Relaxed structures: InAs/Al0.875Ga0.125As0.4375Sb0.5625 on InP(001)

Each layer is strained to the substrate's lattice, and an alloy is one quasirandom cell.

A superlattice of the two layers (Al22As35Ga2In24Sb13), relaxed in r2SCAN:
96
Lattice="8.3226 0 0 0 8.3226 0 0 0 36.8874" pbc="T T T"
In 0.024 4.153 0.708
In 8.317 0.011 0.756
In 4.168 0.061 0.823
In 4.137 4.09 0.774
As 2.062 4.145 2.349
As 6.26 4.148 2.304
As 2.063 0.014 2.358
As 6.262 0.015 2.366
In 2.061 2.081 3.949
In 6.264 2.099 3.936
In 2.08 6.24 3.917
In 6.242 6.226 3.905
As 4.166 2.085 5.499
As 8.32 2.085 5.539
As 4.164 6.238 5.495
As 8.319 6.238 5.499
In 4.163 -0.001 7.08
In 0 4.173 7.1
In 4.161 4.162 7.086
In 8.321 8.312 7.095
As 2.085 4.164 8.672
As 6.239 4.164 8.672
As 2.084 8.321 8.672
As 6.238 8.32 8.671
In 2.081 2.084 10.254
In 6.241 2.081 10.251
In 2.081 6.239 10.257
In 6.242 6.242 10.253
As 4.164 2.087 11.837
As 8.32 2.087 11.836
As 4.164 6.236 11.832
As 8.321 6.236 11.837
In 0.003 0.001 13.408
In 4.175 4.166 13.426
In 8.309 4.161 13.432
In 4.159 8.318 13.402
As 2.084 4.168 14.991
As 6.238 4.168 15.039
As 2.085 8.317 14.985
As 6.239 8.317 14.978
In 2.099 2.08 16.553
In 6.227 2.05 16.58
In 2.077 6.243 16.576
In 6.244 6.275 16.603
As 0.015 2.055 18.138
As 4.15 2.059 18.193
As 0.012 6.266 18.194
As 4.147 6.271 18.192
Al 8.315 4.135 19.459
Al 4.17 4.168 19.492
Al 0.083 0.027 19.555
Al 4.071 0.001 19.59
As 2.06 0.027 21.04
Sb 2.067 4.148 21.044
Sb 6.255 0.02 21.093
Sb 6.258 4.141 21.098
Al 1.998 6.351 22.485
Al 2.075 1.988 22.563
Al 6.24 2.073 22.734
Al 6.359 6.248 22.663
As 0.061 2.067 24.02
As 4.095 2.061 24.026
As 0.081 6.257 24.034
Sb 4.115 6.256 24.063
Al 0.107 0.008 25.409
Al 0.12 4.154 25.395
Ga 4.056 0.108 25.532
Al 4.03 4.035 25.51
As 2.037 0.033 26.941
Sb 6.273 0.045 26.932
As 2.036 4.123 26.944
Sb 6.271 4.115 26.937
Ga 2.068 6.243 28.286
Al 1.982 2.076 28.372
Al 6.235 6.256 28.461
Al 6.369 2.063 28.592
As 0.084 2.05 29.956
Sb 4.107 2.06 29.965
Sb 0.055 6.261 29.968
Sb 4.09 6.271 29.965
Al 0.042 4.033 31.396
Al 0.125 0.118 31.494
Al 4.129 4.163 31.524
Al 4.016 0.01 31.617
Sb 6.272 0.037 33.01
Sb 6.289 4.12 33.021
As 2.027 0.054 33.08
Sb 2.037 4.133 33.089
Al 1.952 6.358 34.504
Al 2.074 1.99 34.633
Al 6.389 6.247 34.561
Al 6.235 2.07 34.685
As 0.007 2.058 36.007
As 4.143 2.051 36.011
As 0.025 6.269 36.019
Sb 4.155 6.261 35.955
